Relaxed crystal structures

MgMoO3 (P-1), relaxed in r2SCAN:
{"group": "P-1", "cell": {"a": 5.507, "b": 5.578, "c": 5.867, "alpha": 53.49, "beta": 51.82, "gamma": 53.05}, "sites": [["Mg", "2i", 0.354, 0.3584, 0.3492], ["Mo", "2i", 0.2082, 0.1344, 0.1228], ["O", "2i", 0.5794, 0.9379, 0.2551], ["O", "2i", 0.2256, 0.5544, 0.97], ["O", "2i", 0.9289, 0.2345, 0.5574]]}

Mg3PdGe4O12 (P1), relaxed in r2SCAN:
{"group": "P1", "cell": {"a": 5.029, "b": 4.9, "c": 9.719, "alpha": 102.75, "beta": 81.04, "gamma": 119.85}, "sites": [["Pd", "1a", 0.041, 0.006, 0.019], ["Mg", "1a", 0.4516, 0.6924, 0.9656], ["Mg", "1a", 0.8943, 0.1668, 0.4557], ["Mg", "1a", 0.5391, 0.5278, 0.5364], ["Ge", "1a", 0.5929, 0.4221, 0.2407], ["Ge", "1a", 0.2501, 0.7717, 0.2726], ["Ge", "1a", 0.1918, 0.9293, 0.7215], ["Ge", "1a", 0.8373, 0.2627, 0.7555], ["O", "1a", 0.9494, 0.6941, 0.1486], ["O", "1a", 0.3122, 0.4338, 0.1393], ["O", "1a", 0.5414, 0.0332, 0.1478], ["O", "1a", 0.8912, 0.4958, 0.3673], ["O", "1a", 0.5398, 0.758, 0.3699], ["O", "1a", 0.282, 0.1582, 0.3728], ["O", "1a", 0.5473, 0.2029, 0.6271], ["O", "1a", 0.8983, 0.9368, 0.6271], ["O", "1a", 0.1469, 0.5365, 0.6306], ["O", "1a", 0.4879, 0.9836, 0.8408], ["O", "1a", 0.1357, 0.2672, 0.8584], ["O", "1a", 0.8534, 0.6509, 0.8526]]}

Mg2HfNb6O11 (P-3m1), relaxed in r2SCAN:
{"group": "P-3m1", "cell": {"a": 6.096, "c": 7.531}, "sites": [["Nb", "6i", 0.1539, 0.8461, 0.1461], ["Hf", "1b", 0, 0, 0.5], ["Mg", "2d", "1/3", "2/3", 0.5685], ["O", "3e", 0.5, 0, 0], ["O", "6i", 0.8408, 0.1592, 0.3349], ["O", "2d", "1/3", "2/3", 0.3049]]}

Mg3Nb6O9F2 (P-3m1), relaxed in r2SCAN:
{"group": "P-3m1", "cell": {"a": 6.085, "c": 7.547}, "sites": [["Nb", "6i", 0.1497, 0.8503, 0.1466], ["Mg", "1b", 0, 0, 0.5], ["Mg", "2d", "1/3", "2/3", 0.6057], ["O", "3e", 0.5, 0, 0], ["O", "6i", 0.8456, 0.1544, 0.3277], ["F", "2d", "1/3", "2/3", 0.3364]]}

Mg2HfTa6O11 (P-3m1), relaxed in r2SCAN:
{"group": "P-3m1", "cell": {"a": 6.1, "c": 7.5}, "sites": [["Ta", "6i", 0.1524, 0.8476, 0.146], ["Hf", "1b", 0, 0, 0.5], ["Mg", "2d", "1/3", "2/3", 0.5663], ["O", "3e", 0.5, 0, 0], ["O", "6i", 0.8392, 0.1608, 0.3357], ["O", "2d", "1/3", "2/3", 0.3013]]}

MgWO3 (P-1), relaxed in r2SCAN:
{"group": "P-1", "cell": {"a": 5.535, "b": 5.611, "c": 5.887, "alpha": 53.62, "beta": 51.49, "gamma": 52.62}, "sites": [["Mg", "2i", 0.3578, 0.3571, 0.3504], ["W", "2i", 0.2072, 0.1349, 0.1276], ["O", "2i", 0.5805, 0.9404, 0.2557], ["O", "2i", 0.2225, 0.5577, 0.9681], ["O", "2i", 0.9295, 0.2358, 0.5543]]}

MgMoO3 (P-1), relaxed in r2SCAN:
{"group": "P-1", "cell": {"a": 4.962, "b": 5.155, "c": 7.749, "alpha": 45.24, "beta": 49.16, "gamma": 59.05}, "sites": [["Mg", "2i", 0.2078, 0.2116, 0.4388], ["Mo", "2i", 0.2418, 0.1583, 0.9646], ["O", "2i", 0.0247, 0.2805, 0.7492], ["O", "2i", 0.2915, 0.6644, 0.7789], ["O", "2i", 0.3078, 0.984, 0.271]]}

MgMoO3 (C2/m), relaxed in r2SCAN:
{"group": "C2/m", "cell": {"a": 10.309, "b": 2.84, "c": 8.02, "beta": 115.28}, "sites": [["Mo", "4i", 0.6886, 0, 0.3445], ["Mg", "4i", 0.3675, 0, 0.1596], ["O", "4i", 0.7132, 0, 0.1182], ["O", "4i", 0.3469, 0, 0.4108], ["O", "4i", 0.9687, 0, 0.7601]]}

MgMoO3 (C2/m), relaxed in r2SCAN:
{"group": "C2/m", "cell": {"a": 10.301, "b": 8.768, "c": 8.015, "beta": 115.32}, "sites": [["Mo", "4i", 0.682, 0, 0.3576], ["Mo", "8j", 0.6804, 0.3585, 0.3266], ["Mg", "4i", 0.3678, 0, 0.1428], ["Mg", "8j", 0.3593, 0.329, 0.1706], ["O", "4i", 0.7172, 0, 0.1316], ["O", "8j", 0.7091, 0.337, 0.1087], ["O", "4i", 0.3509, 0, 0.3998], ["O", "8j", 0.3251, 0.3258, 0.4218], ["O", "4i", 0.9852, 0, 0.7609], ["O", "8j", 0.969, 0.3352, 0.75]]}
